Relaxed structures: Fm-3m Ca(111) on Pm-3m TbHg(111)

7 cells of Ca(111) on 4 of TbHg(111), with [3-1-2] along [10-1]; the film is strained by +0.5% and +0.5% in the plane and −0.1% along its normal. The learned potential PET-MAD placed the film on the substrate, for up to three pairs of terminations. DFT then relaxed up to 6 Å on each side of the interface, with the rest of the substrate held and the rest of the film rigid, and the same atoms of each slab alone.

The interface (Ca28Hg24Tb24), relaxed in r2SCAN+rVV10:
76
Lattice="10.45 0 0 -5.225 9.05 0 0 0 38.4" pbc="T T F"
Tb 2.605 4.518 7.576
Tb 7.83 4.518 7.576
Tb -0.007 9.043 7.576
Tb 5.218 9.043 7.576
Hg -0.005 3.011 8.26
Hg 5.22 3.011 8.26
Hg -2.618 7.536 8.26
Hg 2.607 7.536 8.26
Tb 2.607 1.498 9.556
Tb 7.832 1.498 9.556
Tb -0.005 6.023 9.556
Tb 5.22 6.023 9.556
Hg 2.608 4.523 10.633
Hg 7.833 4.523 10.633
Hg -0.004 9.048 10.633
Hg 5.221 9.048 10.633
Tb 0 3.013 11.761
Tb 5.225 3.013 11.761
Tb -2.612 7.537 11.761
Tb 2.613 7.537 11.761
Hg 2.612 1.508 12.802
Hg 7.838 1.508 12.802
Hg 0 6.033 12.802
Hg 5.225 6.033 12.802
Tb 0 0 13.868
Tb 5.225 0 13.868
Tb -2.612 4.525 13.868
Tb 2.612 4.525 13.868
Hg 5.186 2.97 14.883
Hg -0.023 3.076 14.88
Hg -2.609 7.544 14.877
Hg 2.677 7.527 14.875
Tb 2.565 1.464 15.925
Tb 7.841 1.493 15.938
Tb 5.3 6.01 15.923
Tb -0.006 6.108 15.928
Hg -2.354 4.45 17.146
Hg 2.641 4.525 17.087
Hg 5.156 0.211 17.16
Hg 5.078 8.873 17.165
Tb 0.181 2.73 18.06
Tb 5.416 3.283 18.063
Tb 2.298 7.56 18.066
Tb -2.61 7.522 18.177
Hg 3.021 1.617 18.961
Hg -0.093 5.634 18.962
Hg 4.913 6.316 18.96
Hg 7.848 1.515 19.061
Ca 2.622 4.527 20.53
Ca 5.543 1.794 21.28
Ca -1.221 3.373 21.267
Ca 3.517 8.435 21.281
Ca 1.719 0.631 21.4
Ca 6.425 5.718 21.412
Ca -0.336 7.254 21.405
Ca 0.409 4.962 24.448
Ca 3.374 2.414 24.457
Ca 4.092 6.257 24.462
Ca -2.604 7.562 24.521
Ca -0.373 1.102 24.566
Ca 7.113 3.668 24.561
Ca 1.147 8.865 24.566
Ca 4.129 0.241 27.705
Ca 7.861 1.534 27.705
Ca 1.144 2.827 27.705
Ca 4.876 4.12 27.705
Ca -1.842 5.412 27.705
Ca 1.89 6.705 27.705
Ca 5.622 7.998 27.705
Ca 1.883 0.673 30.841
Ca 5.615 1.966 30.841
Ca -1.103 3.258 30.841
Ca 2.629 4.551 30.841
Ca 6.361 5.844 30.841
Ca -0.357 7.137 30.841
Ca 3.376 8.43 30.841

The strained slab of Fm-3m Ca(111) alone (Ca28), relaxed in r2SCAN+rVV10:
28
Lattice="10.45 0 0 -5.225 9.05 0 0 0 23.04" pbc="T T F"
Ca 1.863 0.666 6.8
Ca 5.594 1.96 6.802
Ca -1.123 3.252 6.806
Ca 2.61 4.543 6.806
Ca 6.343 5.839 6.801
Ca -0.374 7.131 6.799
Ca 3.357 8.423 6.797
Ca -0.371 1.087 9.918
Ca 3.359 2.381 9.918
Ca 7.092 3.673 9.919
Ca 0.374 4.967 9.917
Ca 4.108 6.259 9.918
Ca -2.608 7.55 9.918
Ca 1.123 8.846 9.917
Ca 4.106 0.216 13.106
Ca 7.838 1.509 13.106
Ca 1.12 2.801 13.106
Ca 4.852 4.094 13.106
Ca -1.866 5.387 13.106
Ca 1.866 6.68 13.106
Ca 5.599 7.973 13.106
Ca 1.859 0.647 16.243
Ca 5.591 1.94 16.243
Ca -1.127 3.233 16.243
Ca 2.606 4.526 16.243
Ca 6.338 5.819 16.243
Ca -0.38 7.112 16.243
Ca 3.352 8.405 16.243

The interface (Ca28Hg24Tb24), relaxed in r2SCAN+rVV10:
76
Lattice="10.45 0 0 -5.225 9.05 0 0 0 38.4" pbc="T T F"
Hg -0.002 3.019 7.511
Hg 5.223 3.019 7.511
Hg -2.615 7.544 7.511
Hg 2.61 7.544 7.511
Tb 2.613 1.506 8.411
Tb 7.838 1.506 8.411
Tb 0.001 6.031 8.411
Tb 5.226 6.031 8.411
Hg 5.222 0 9.334
Hg 10.447 0 9.334
Hg 2.61 4.525 9.334
Hg 7.835 4.525 9.334
Tb -0.003 3.013 10.515
Tb 5.222 3.013 10.515
Tb -2.616 7.538 10.515
Tb 2.609 7.538 10.515
Hg 2.609 1.511 11.582
Hg 7.834 1.511 11.582
Hg -0.003 6.036 11.582
Hg 5.221 6.036 11.582
Tb 0 0 12.617
Tb 5.225 0 12.617
Tb -2.612 4.525 12.617
Tb 2.612 4.525 12.617
Hg 0 3.017 13.683
Hg 5.225 3.017 13.683
Hg -2.612 7.542 13.683
Hg 2.613 7.542 13.683
Tb 7.828 1.482 14.85
Tb 5.235 6.026 14.81
Tb 2.652 1.486 14.86
Tb 0.019 6.053 14.854
Hg 2.652 4.529 15.643
Hg 5.234 9.015 15.645
Hg 7.835 4.524 15.654
Hg 0.019 9.04 15.744
Tb -0.004 3.015 16.872
Tb 5.247 3.101 16.954
Tb -2.677 7.481 16.953
Tb 2.689 7.504 16.968
Hg 2.672 1.458 18.27
Hg 7.765 1.47 18.292
Hg 0.027 6.117 18.283
Tb -0.001 0.092 18.623
Tb -2.499 4.482 18.641
Tb 2.547 4.452 18.618
Hg 5.248 6.022 18.618
Tb 5.206 0.01 18.743
Ca 5.335 3.668 20.849
Ca 3.175 7.102 20.862
Ca -3.226 7.282 20.854
Ca 8.572 1.827 21.28
Ca 1.985 1.944 21.264
Ca -0.045 5.229 21.276
Ca 0.024 9.024 22.112
Ca -2.904 5.542 24.245
Ca 3.68 4.269 24.252
Ca 4.512 8.26 24.251
Ca 0.022 3.007 24.599
Ca 2.92 0.366 24.704
Ca 6.735 1.811 24.707
Ca 0.862 6.84 24.709
Ca 0.771 0.855 27.705
Ca 4.504 2.147 27.705
Ca 8.236 3.44 27.705
Ca 1.518 4.733 27.705
Ca 5.25 6.026 27.705
Ca -1.468 7.319 27.705
Ca 2.264 8.612 27.705
Ca 8.975 1.286 30.841
Ca 2.257 2.579 30.841
Ca 5.989 3.872 30.841
Ca -0.729 5.165 30.841
Ca 3.003 6.458 30.841
Ca -3.715 7.751 30.841
Ca 0.018 9.043 30.841
